Relaxed structures from a DFT study of Zn on Cu's site at the 1/2⟨110⟩ edge dislocation in Cu (Fm-3m)

They can include metastable forms and reference structures, such as a clean host or a free molecule. Learned potentials proposed many of the starting structures, and made any amorphous part.

The defect in the dipole's cell (Cu743Zn), relaxed in PBEsol with the first 500 atoms held:
744
Lattice="39.2928 0 0 0.0652 24.6673 2.1821 0 0 8.7284" pbc="T T T"
Cu 5.089 1.185 0.643
Cu 7.713 1.241 0.63
Cu 12.999 1.242 0.629
Cu 15.63 1.194 0.639
Cu 10.354 1.254 0.627
Cu 18.799 7.198 0.646
Cu 26.096 0.787 0.714
Cu 28.706 0.751 0.716
Cu 31.32 0.75 0.717
Cu 33.928 0.782 0.716
Cu 23.487 0.863 0.704
Cu 36.534 0.855 0.705
Cu 20.872 0.974 0.684
Cu 39.145 0.963 0.687
Cu 2.47 1.083 0.664
Cu 18.251 1.096 0.66
Cu 4.413 7.314 0.707
Cu 16.393 7.328 0.745
Cu 6.801 7.376 0.841
Cu 14.007 7.36 0.882
Cu 9.194 7.347 0.952
Cu 11.606 7.337 0.968
Cu 11.69 3.262 1.247
Cu 1.09 3.043 1.344
Cu 19.637 3.057 1.338
Cu 3.714 3.163 1.313
Cu 6.355 3.248 1.277
Cu 14.358 3.248 1.267
Cu 17.007 3.177 1.303
Cu 9.016 3.266 1.251
Cu 35.009 8.998 1.342
Cu 27.433 2.8 1.384
Cu 30.016 2.782 1.385
Cu 32.599 2.797 1.386
Cu 35.184 2.846 1.381
Cu 22.25 2.94 1.364
Cu 24.846 2.852 1.379
Cu 37.776 2.931 1.367
Cu 37.483 9.075 1.36
Cu 0.648 9.191 1.385
Cu 3.089 9.328 1.43
Cu 37.361 15.303 1.44
Cu 5.526 9.432 1.498
Cu 15.269 9.433 1.52
Cu 0.508 15.44 1.487
Cu 2.964 15.559 1.514
Cu 5.437 15.64 1.531
Cu 7.921 15.679 1.546
Cu 12.893 15.679 1.548
Cu 10.399 9.442 1.607
Cu 12.832 9.444 1.587
Cu 7.966 9.455 1.571
Cu 10.407 15.689 1.554
Cu 10.356 5.27 1.825
Cu 13.034 5.269 1.841
Cu 4.961 5.233 1.935
Cu 15.742 5.24 1.909
Cu 7.671 5.276 1.856
Cu 21.044 5.02 2.031
Cu 38.989 5.01 2.039
Cu 2.3 5.124 2.001
Cu 18.425 5.138 1.986
Cu 28.745 4.833 2.072
Cu 31.298 4.831 2.073
Cu 23.625 4.925 2.056
Cu 26.189 4.862 2.068
Cu 33.853 4.858 2.071
Cu 36.414 4.918 2.061
Cu 36.209 11.102 2.103
Cu 38.665 11.208 2.132
Cu 1.818 11.341 2.164
Cu 4.266 11.46 2.203
Cu 6.72 11.522 2.248
Cu 36.041 17.319 2.158
Cu 38.456 17.451 2.243
Cu 32.718 23.4 2.246
Cu 35.344 23.451 2.234
Cu 37.963 23.549 2.213
Cu 1.288 23.669 2.191
Cu 19.561 23.681 2.189
Cu 3.9 23.779 2.171
Cu 16.947 23.789 2.17
Cu 6.506 23.856 2.16
Cu 9.114 23.892 2.158
Cu 11.727 23.894 2.159
Cu 14.338 23.862 2.16
Cu 9.175 11.532 2.286
Cu 11.625 11.528 2.291
Cu 14.078 11.518 2.26
Cu 1.626 17.575 2.27
Cu 4.123 17.67 2.273
Cu 6.636 17.729 2.274
Cu 14.188 17.732 2.275
Cu 9.154 17.755 2.276
Cu 11.671 17.755 2.277
Cu 3.779 1.138 2.835
Cu 6.399 1.22 2.817
Cu 14.316 1.224 2.814
Cu 16.941 1.15 2.831
Cu 9.031 1.251 2.81
Cu 11.678 1.251 2.809
Cu 32.547 6.896 2.782
Cu 35.064 6.934 2.784
Cu 37.572 7.008 2.784
Cu 0.765 7.115 2.794
Cu 3.209 7.248 2.841
Cu 30.013 0.746 2.898
Cu 24.791 0.82 2.893
Cu 27.4 0.765 2.898
Cu 32.625 0.761 2.899
Cu 35.231 0.814 2.894
Cu 22.18 0.915 2.877
Cu 37.838 0.906 2.879
Cu 1.16 1.023 2.858
Cu 19.562 1.036 2.854
Cu 17.591 7.269 2.869
Cu 37.408 13.226 2.871
Cu 0.561 13.357 2.907
Cu 3.01 13.484 2.937
Cu 5.608 7.36 2.953
Cu 15.2 7.36 2.996
Cu 5.47 13.57 2.965
Cu 7.936 13.607 2.993
Cu 10.403 13.612 3.007
Cu 12.869 13.604 2.997
Cu 0.148 19.567 3.039
Cu 2.738 19.674 3.008
Cu 5.306 19.753 2.991
Cu 7.864 19.8 2.985
Cu 10.417 19.815 2.985
Cu 12.971 19.803 2.987
Cu 15.529 19.76 2.993
Cu 12.81 7.347 3.118
Cu 7.995 7.365 3.088
Cu 36.807 19.45 3.092
Cu 10.399 7.336 3.155
Cu 7.683 3.263 3.444
Cu 10.353 3.264 3.428
Cu 13.026 3.259 3.437
Cu 20.946 2.996 3.534
Cu 39.077 2.984 3.539
Cu 2.4 3.104 3.512
Cu 18.324 3.12 3.504
Cu 5.032 3.214 3.477
Cu 15.685 3.222 3.467
Cu 33.767 8.975 3.517
Cu 36.248 9.031 3.533
Cu 26.14 2.821 3.565
Cu 28.725 2.787 3.567
Cu 31.308 2.786 3.568
Cu 33.891 2.817 3.567
Cu 23.549 2.892 3.555
Cu 36.479 2.884 3.558
Cu 38.715 9.129 3.553
Cu 1.87 9.259 3.587
Cu 4.307 9.389 3.643
Cu 36.143 15.245 3.589
Cu 38.58 15.371 3.648
Cu 14.05 9.445 3.74
Cu 16.489 9.4 3.664
Cu 6.747 9.452 3.719
Cu 1.733 15.503 3.684
Cu 4.199 15.605 3.705
Cu 6.678 15.664 3.721
Cu 9.164 15.687 3.733
Cu 11.65 15.686 3.735
Cu 14.135 15.665 3.723
Cu 38.032 21.527 3.731
Cu 1.356 21.648 3.703
Cu 3.956 21.751 3.683
Cu 6.545 21.821 3.673
Cu 14.296 21.827 3.674
Cu 16.885 21.76 3.683
Cu 9.128 21.856 3.671
Cu 11.711 21.858 3.672
Cu 9.183 9.448 3.778
Cu 11.615 9.441 3.786
Cu 35.399 21.422 3.766
Cu 9.018 5.274 4.016
Cu 11.693 5.269 4.009
Cu 17.093 5.196 4.133
Cu 6.315 5.265 4.074
Cu 14.385 5.262 4.051
Cu 24.909 4.889 4.246
Cu 35.132 4.884 4.25
Cu 22.338 4.968 4.228
Cu 37.699 4.961 4.234
Cu 0.993 5.065 4.204
Cu 19.741 5.077 4.194
Cu 3.622 5.183 4.154
Cu 27.468 4.844 4.253
Cu 30.021 4.828 4.255
Cu 32.575 4.841 4.255
Cu 34.978 11.068 4.271
Cu 37.438 11.149 4.3
Cu 0.595 11.273 4.329
Cu 5.203 23.822 4.347
Cu 15.642 23.831 4.346
Cu 7.809 23.879 4.34
Cu 10.42 23.897 4.341
Cu 13.033 23.882 4.341
Cu 3.041 11.406 4.365
Cu 5.492 11.499 4.407
Cu 15.305 11.501 4.418
Cu 37.243 17.382 4.391
Cu 0.389 17.517 4.444
Cu 31.399 23.391 4.43
Cu 34.033 23.419 4.424
Cu 36.653 23.495 4.406
Cu 39.272 23.609 4.384
Cu 2.595 23.727 4.363
Cu 18.253 23.739 4.361
Cu 7.948 11.531 4.452
Cu 10.4 11.53 4.475
Cu 12.851 11.526 4.461
Cu 2.872 17.626 4.455
Cu 5.379 17.704 4.455
Cu 7.895 17.745 4.457
Cu 12.93 17.747 4.459
Cu 10.413 17.758 4.459
Cu 20.872 0.974 5.048
Cu 2.47 1.083 5.029
Cu 18.251 1.096 5.024
Cu 5.089 1.185 5.007
Cu 7.713 1.241 4.994
Cu 12.999 1.242 4.993
Cu 15.63 1.194 5.003
Cu 10.354 1.254 4.991
Cu 31.288 6.888 4.963
Cu 33.806 6.911 4.966
Cu 36.32 6.966 4.966
Cu 38.819 7.058 4.969
Cu 1.993 7.179 4.992
Cu 18.799 7.198 5.011
Cu 36.183 13.174 5.033
Cu 26.096 0.787 5.079
Cu 28.706 0.751 5.08
Cu 31.32 0.75 5.081
Cu 33.928 0.782 5.08
Cu 23.487 0.863 5.068
Cu 36.534 0.855 5.07
Cu 39.145 0.963 5.051
Cu 4.413 7.314 5.071
Cu 16.393 7.328 5.109
Cu 38.631 13.289 5.072
Cu 1.784 13.423 5.105
Cu 4.239 13.533 5.133
Cu 6.801 7.376 5.206
Cu 14.007 7.36 5.246
Cu 6.703 13.594 5.162
Cu 9.17 13.612 5.185
Cu 11.636 13.61 5.187
Cu 14.101 13.593 5.167
Cu 38.132 19.508 5.243
Cu 1.447 19.623 5.204
Cu 4.023 19.717 5.18
Cu 6.586 19.781 5.169
Cu 9.141 19.811 5.166
Cu 11.694 19.812 5.167
Cu 14.249 19.785 5.171
Cu 9.194 7.347 5.316
Cu 11.606 7.337 5.332
Cu 35.464 19.403 5.313
Cu 6.355 3.248 5.641
Cu 14.358 3.248 5.632
Cu 9.016 3.266 5.615
Cu 11.69 3.262 5.612
Cu 27.433 2.8 5.749
Cu 35.184 2.846 5.746
Cu 22.25 2.94 5.728
Cu 24.846 2.852 5.743
Cu 37.776 2.931 5.731
Cu 1.09 3.043 5.708
Cu 19.637 3.057 5.702
Cu 3.714 3.163 5.677
Cu 17.007 3.177 5.668
Cu 35.009 8.998 5.707
Cu 37.483 9.075 5.724
Cu 30.016 2.782 5.75
Cu 32.599 2.797 5.75
Cu 0.648 9.191 5.75
Cu 3.089 9.328 5.794
Cu 37.361 15.303 5.804
Cu 5.526 9.432 5.862
Cu 15.269 9.433 5.884
Cu 7.966 9.455 5.936
Cu 0.508 15.44 5.851
Cu 2.964 15.559 5.878
Cu 5.437 15.64 5.896
Cu 7.921 15.679 5.91
Cu 10.407 15.689 5.918
Cu 12.893 15.679 5.912
Cu 36.717 21.469 5.93
Cu 39.343 21.589 5.898
Cu 2.658 21.703 5.874
Cu 5.251 21.791 5.859
Cu 7.837 21.843 5.854
Cu 13.003 21.847 5.855
Cu 15.589 21.798 5.86
Cu 10.42 21.861 5.854
Cu 10.399 9.442 5.971
Cu 12.832 9.444 5.951
Cu 34.075 21.391 5.966
Cu 7.671 5.276 6.22
Cu 10.356 5.27 6.189
Cu 13.034 5.268 6.205
Cu 18.425 5.138 6.35
Cu 4.961 5.233 6.299
Cu 15.742 5.24 6.273
Cu 28.745 4.833 6.436
Cu 31.298 4.831 6.437
Cu 23.625 4.925 6.421
Cu 26.189 4.862 6.432
Cu 33.853 4.858 6.435
Cu 36.414 4.918 6.425
Cu 21.044 5.02 6.395
Cu 38.989 5.01 6.403
Cu 2.3 5.124 6.365
Cu 36.209 11.102 6.468
Cu 38.665 11.208 6.496
Cu 1.818 11.341 6.528
Cu 36.041 17.319 6.522
Cu 3.9 23.779 6.536
Cu 16.947 23.789 6.534
Cu 6.506 23.856 6.524
Cu 9.114 23.892 6.523
Cu 11.727 23.894 6.523
Cu 14.338 23.862 6.525
Cu 4.266 11.46 6.567
Cu 6.72 11.522 6.612
Cu 9.175 11.532 6.65
Cu 14.078 11.518 6.624
Cu 38.456 17.451 6.607
Cu 1.626 17.575 6.634
Cu 4.123 17.67 6.637
Cu 6.636 17.729 6.638
Cu 14.188 17.732 6.639
Cu 9.154 17.755 6.641
Cu 11.671 17.755 6.642
Cu 32.718 23.4 6.61
Cu 35.344 23.451 6.598
Cu 37.963 23.549 6.577
Cu 1.288 23.669 6.555
Cu 19.561 23.681 6.553
Cu 11.625 11.528 6.655
Cu 32.547 6.896 7.146
Cu 35.064 6.934 7.148
Cu 37.572 7.008 7.148
Cu 22.18 0.915 7.241
Cu 37.838 0.906 7.243
Cu 1.16 1.023 7.222
Cu 19.562 1.036 7.218
Cu 3.779 1.138 7.199
Cu 6.399 1.22 7.181
Cu 14.316 1.224 7.178
Cu 16.941 1.15 7.195
Cu 9.031 1.251 7.173
Cu 11.678 1.251 7.173
Cu 0.765 7.115 7.157
Cu 3.209 7.248 7.204
Cu 17.591 7.269 7.233
Cu 37.408 13.226 7.235
Cu 30.013 0.746 7.262
Cu 24.791 0.82 7.256
Cu 27.4 0.765 7.262
Cu 32.625 0.761 7.263
Cu 35.231 0.814 7.258
Cu 5.608 7.36 7.316
Cu 0.561 13.357 7.271
Cu 3.01 13.484 7.302
Cu 5.47 13.57 7.33
Cu 7.864 19.8 7.349
Cu 10.417 19.815 7.349
Cu 15.2 7.36 7.36
Cu 7.936 13.607 7.357
Cu 10.403 13.612 7.371
Cu 12.869 13.604 7.362
Cu 0.148 19.567 7.403
Cu 2.738 19.674 7.372
Cu 5.306 19.753 7.355
Cu 12.971 19.803 7.351
Cu 15.529 19.76 7.357
Cu 10.399 7.336 7.519
Cu 12.809 7.347 7.482
Cu 7.995 7.365 7.452
Cu 36.807 19.45 7.456
Cu 5.032 3.214 7.841
Cu 15.685 3.222 7.83
Cu 7.683 3.263 7.808
Cu 10.353 3.264 7.792
Cu 13.026 3.259 7.801
Cu 26.14 2.821 7.929
Cu 28.725 2.787 7.931
Cu 31.308 2.786 7.932
Cu 33.891 2.817 7.931
Cu 23.549 2.892 7.919
Cu 36.479 2.884 7.921
Cu 20.946 2.996 7.898
Cu 39.077 2.984 7.902
Cu 2.4 3.104 7.875
Cu 18.324 3.12 7.868
Cu 33.767 8.975 7.881
Cu 36.248 9.031 7.896
Cu 38.715 9.129 7.917
Cu 1.87 9.259 7.951
Cu 4.307 9.389 8.007
Cu 16.489 9.4 8.028
Cu 36.143 15.245 7.954
Cu 38.58 15.371 8.013
Cu 1.733 15.503 8.049
Cu 3.956 21.751 8.048
Cu 6.545 21.821 8.037
Cu 14.296 21.827 8.038
Cu 16.885 21.76 8.048
Cu 9.128 21.856 8.036
Cu 11.711 21.858 8.036
Cu 9.183 9.448 8.142
Cu 14.05 9.445 8.104
Cu 6.747 9.452 8.083
Cu 4.199 15.605 8.07
Cu 6.678 15.664 8.086
Cu 9.164 15.687 8.098
Cu 11.65 15.686 8.099
Cu 14.135 15.665 8.088
Cu 35.399 21.422 8.13
Cu 38.032 21.527 8.095
Cu 1.356 21.648 8.067
Cu 11.615 9.441 8.15
Cu 6.315 5.265 8.438
Cu 9.018 5.274 8.38
Cu 11.693 5.269 8.373
Cu 14.385 5.262 8.414
Cu 3.622 5.183 8.518
Cu 17.093 5.196 8.497
Cu 27.468 4.844 8.616
Cu 30.021 4.828 8.618
Cu 32.575 4.841 8.619
Cu 24.909 4.889 8.609
Cu 35.132 4.884 8.613
Cu 22.338 4.968 8.592
Cu 37.699 4.961 8.597
Cu 0.993 5.065 8.568
Cu 19.741 5.077 8.558
Cu 34.978 11.068 8.635
Cu 37.438 11.149 8.663
Cu 0.595 11.273 8.693
Cu 3.041 11.406 8.729
Cu 39.272 23.609 8.749
Cu 2.595 23.727 8.727
Cu 18.253 23.739 8.725
Cu 5.203 23.822 8.711
Cu 15.642 23.831 8.711
Cu 7.809 23.879 8.705
Cu 10.42 23.897 8.706
Cu 13.033 23.882 8.706
Cu 5.492 11.499 8.771
Cu 7.948 11.531 8.816
Cu 10.4 11.53 8.839
Cu 12.851 11.526 8.825
Cu 15.305 11.501 8.782
Cu 37.243 17.382 8.756
Cu 0.389 17.517 8.809
Cu 2.872 17.626 8.82
Cu 5.379 17.704 8.82
Cu 7.895 17.745 8.822
Cu 12.93 17.747 8.823
Cu 10.413 17.758 8.824
Cu 31.399 23.391 8.795
Cu 34.033 23.419 8.789
Cu 36.653 23.495 8.771
Cu 31.288 6.888 9.327
Cu 33.806 6.911 9.329
Cu 36.32 6.966 9.33
Cu 38.819 7.058 9.332
Cu 1.993 7.179 9.356
Cu 36.183 13.174 9.398
Cu 38.631 13.289 9.437
Cu 1.784 13.423 9.47
Cu 4.239 13.533 9.498
Cu 6.703 13.594 9.527
Cu 9.17 13.612 9.549
Cu 14.101 13.593 9.532
Cu 4.023 19.717 9.545
Cu 6.586 19.781 9.534
Cu 9.141 19.811 9.531
Cu 11.694 19.812 9.532
Cu 14.249 19.785 9.536
Cu 11.636 13.61 9.552
Cu 38.132 19.508 9.608
Cu 1.447 19.623 9.568
Cu 35.464 19.403 9.677
Cu 2.658 21.703 10.239
Cu 5.251 21.791 10.224
Cu 7.837 21.843 10.218
Cu 13.003 21.847 10.22
Cu 15.589 21.798 10.224
Cu 10.42 21.861 10.219
Cu 34.075 21.391 10.331
Cu 36.717 21.469 10.295
Cu 39.343 21.589 10.263
Cu 25.07 9.001 1.345
Cu 27.553 8.964 1.328
Cu 30.038 8.955 1.321
Cu 32.524 8.962 1.328
Cu 22.599 9.083 1.366
Cu 20.146 9.207 1.397
Cu 17.708 9.345 1.448
Zn 25.18 15.218 1.36
Cu 34.924 15.207 1.37
Cu 22.728 15.311 1.434
Cu 20.295 15.45 1.481
Cu 15.374 15.644 1.532
Cu 17.844 15.568 1.511
Cu 28.849 17.308 1.91
Cu 31.26 17.301 1.917
Cu 26.452 17.298 2.003
Cu 33.655 17.269 2.021
Cu 26.346 11.049 2.075
Cu 28.812 11.034 2.052
Cu 31.277 11.032 2.053
Cu 33.744 11.046 2.075
Cu 23.882 11.106 2.107
Cu 21.428 11.219 2.136
Cu 24.053 17.341 2.142
Cu 18.982 11.357 2.171
Cu 16.533 11.468 2.212
Cu 21.645 17.46 2.234
Cu 27.433 23.406 2.246
Cu 30.077 23.391 2.249
Cu 24.803 23.459 2.235
Cu 22.181 23.559 2.213
Cu 19.19 17.586 2.266
Cu 16.698 17.678 2.273
Cu 24.998 6.938 2.784
Cu 27.512 6.898 2.781
Cu 30.029 6.886 2.78
Cu 22.495 7.016 2.787
Cu 20.02 7.13 2.805
Cu 25.142 13.134 2.835
Cu 27.6 13.118 2.782
Cu 30.05 13.115 2.762
Cu 32.501 13.112 2.783
Cu 34.956 13.139 2.828
Cu 22.689 13.234 2.871
Cu 20.243 13.369 2.906
Cu 17.793 13.494 2.938
Cu 15.334 13.572 2.97
Cu 20.692 19.579 3.043
Cu 18.099 19.685 3.01
Cu 23.334 19.466 3.103
Cu 26.039 19.391 3.182
Cu 28.736 19.377 3.227
Cu 31.41 19.371 3.225
Cu 34.108 19.376 3.173
Cu 23.833 9.037 3.538
Cu 26.311 8.98 3.518
Cu 28.795 8.958 3.505
Cu 31.281 8.956 3.505
Cu 26.407 15.2 3.515
Cu 28.84 15.204 3.454
Cu 31.27 15.198 3.458
Cu 33.704 15.19 3.513
Cu 21.371 9.142 3.562
Cu 18.926 9.277 3.601
Cu 23.953 15.253 3.591
Cu 21.519 15.381 3.642
Cu 19.074 15.514 3.68
Cu 16.612 15.612 3.704
Cu 22.106 21.538 3.734
Cu 19.487 21.66 3.703
Cu 24.746 21.433 3.77
Cu 27.404 21.388 3.8
Cu 30.075 21.381 3.811
Cu 32.746 21.38 3.798
Cu 27.645 17.296 4.127
Cu 30.054 17.31 4.082
Cu 32.46 17.283 4.141
Cu 27.578 11.041 4.244
Cu 30.044 11.032 4.231
Cu 32.511 11.036 4.244
Cu 25.113 11.071 4.277
Cu 22.654 11.159 4.304
Cu 20.205 11.288 4.335
Cu 25.254 17.291 4.252
Cu 34.847 17.278 4.274
Cu 17.758 11.419 4.372
Cu 22.858 17.39 4.376
Cu 20.425 17.527 4.438
Cu 26.116 23.426 4.424
Cu 28.753 23.395 4.43
Cu 23.492 23.504 4.407
Cu 20.87 23.62 4.383
Cu 17.948 17.637 4.453
Cu 15.444 17.709 4.456
Cu 28.825 13.117 4.949
Cu 31.275 13.112 4.95
Cu 26.254 6.915 4.964
Cu 28.771 6.889 4.962
Cu 23.744 6.973 4.967
Cu 21.252 7.069 4.974
Cu 26.371 13.127 4.987
Cu 33.728 13.119 4.986
Cu 23.915 13.182 5.034
Cu 21.465 13.299 5.071
Cu 19.019 13.436 5.104
Cu 16.564 13.54 5.136
Cu 19.391 19.635 5.206
Cu 16.812 19.727 5.182
Cu 24.684 19.413 5.323
Cu 22.006 19.518 5.25
Cu 27.395 19.378 5.392
Cu 30.072 19.375 5.414
Cu 32.754 19.368 5.388
Cu 30.054 15.203 5.631
Cu 25.071 9.003 5.71
Cu 27.552 8.966 5.692
Cu 30.038 8.955 5.685
Cu 32.525 8.962 5.692
Cu 22.599 9.084 5.73
Cu 25.18 15.216 5.724
Cu 27.624 15.2 5.656
Cu 32.485 15.19 5.661
Cu 34.924 15.206 5.734
Cu 20.146 9.207 5.761
Cu 17.708 9.345 5.812
Cu 22.736 15.31 5.795
Cu 20.299 15.45 5.845
Cu 15.375 15.644 5.896
Cu 17.846 15.568 5.875
Cu 23.425 21.477 5.933
Cu 20.795 21.599 5.899
Cu 18.184 21.714 5.874
Cu 26.072 21.401 5.967
Cu 28.739 21.384 5.99
Cu 31.412 21.378 5.99
Cu 28.847 17.307 6.274
Cu 31.259 17.3 6.281
Cu 28.812 11.034 6.416
Cu 31.278 11.031 6.416
Cu 33.745 11.046 6.439
Cu 26.346 11.052 6.44
Cu 26.447 17.285 6.363
Cu 33.654 17.269 6.385
Cu 23.882 11.11 6.472
Cu 21.427 11.219 6.5
Cu 18.981 11.356 6.534
Cu 24.058 17.325 6.498
Cu 16.532 11.468 6.576
Cu 21.649 17.458 6.597
Cu 19.192 17.586 6.631
Cu 16.699 17.678 6.637
Cu 27.432 23.406 6.61
Cu 30.076 23.391 6.613
Cu 24.803 23.458 6.598
Cu 22.181 23.559 6.577
Cu 24.998 6.939 7.148
Cu 27.512 6.898 7.145
Cu 30.03 6.885 7.144
Cu 27.601 13.117 7.145
Cu 30.051 13.114 7.126
Cu 32.501 13.112 7.147
Cu 22.495 7.016 7.151
Cu 20.019 7.129 7.169
Cu 25.143 13.145 7.191
Cu 34.956 13.139 7.192
Cu 22.687 13.233 7.234
Cu 20.241 13.368 7.27
Cu 17.793 13.494 7.302
Cu 15.333 13.572 7.334
Cu 20.694 19.577 7.407
Cu 18.099 19.685 7.374
Cu 26.046 19.392 7.542
Cu 34.108 19.375 7.537
Cu 23.339 19.458 7.464
Cu 28.738 19.377 7.591
Cu 31.41 19.371 7.589
Cu 28.84 15.202 7.818
Cu 31.27 15.197 7.821
Cu 23.833 9.037 7.901
Cu 26.311 8.979 7.882
Cu 28.796 8.956 7.869
Cu 31.281 8.956 7.869
Cu 21.37 9.139 7.925
Cu 26.407 15.202 7.858
Cu 33.704 15.19 7.877
Cu 23.954 15.254 7.934
Cu 18.926 9.277 7.965
Cu 21.518 15.378 8.006
Cu 19.075 15.513 8.043
Cu 16.612 15.612 8.068
Cu 24.746 21.431 8.133
Cu 22.109 21.535 8.097
Cu 19.488 21.659 8.067
Cu 27.405 21.39 8.164
Cu 30.076 21.381 8.175
Cu 32.746 21.379 8.163
Cu 30.053 17.309 8.447
Cu 27.644 17.297 8.49
Cu 32.46 17.283 8.505
Cu 27.581 11.036 8.607
Cu 30.046 11.031 8.595
Cu 32.512 11.035 8.608
Cu 25.113 11.071 8.637
Cu 25.253 17.304 8.607
Cu 34.847 17.278 8.638
Cu 22.652 11.154 8.667
Cu 20.203 11.287 8.699
Cu 17.758 11.419 8.737
Cu 22.859 17.388 8.74
Cu 20.871 23.619 8.747
Cu 20.426 17.525 8.801
Cu 17.948 17.636 8.817
Cu 15.445 17.709 8.82
Cu 26.116 23.426 8.788
Cu 28.753 23.395 8.794
Cu 23.492 23.504 8.771
Cu 26.254 6.914 9.328
Cu 28.771 6.889 9.326
Cu 23.744 6.972 9.331
Cu 21.252 7.068 9.339
Cu 26.377 13.115 9.345
Cu 28.828 13.115 9.312
Cu 31.276 13.112 9.314
Cu 33.729 13.119 9.35
Cu 23.909 13.171 9.393
Cu 21.463 13.298 9.434
Cu 19.018 13.435 9.468
Cu 16.564 13.54 9.5
Cu 16.812 19.727 9.546
Cu 22.008 19.517 9.614
Cu 19.392 19.634 9.57
Cu 24.686 19.419 9.687
Cu 27.395 19.381 9.755
Cu 30.073 19.375 9.778
Cu 32.754 19.368 9.752
Cu 27.631 15.201 10.018
Cu 30.058 15.203 9.995
Cu 32.487 15.19 10.026
Cu 18.185 21.714 10.238
Cu 26.073 21.404 10.333
Cu 23.424 21.48 10.297
Cu 20.796 21.599 10.263
Cu 28.739 21.384 10.355
Cu 31.412 21.379 10.354
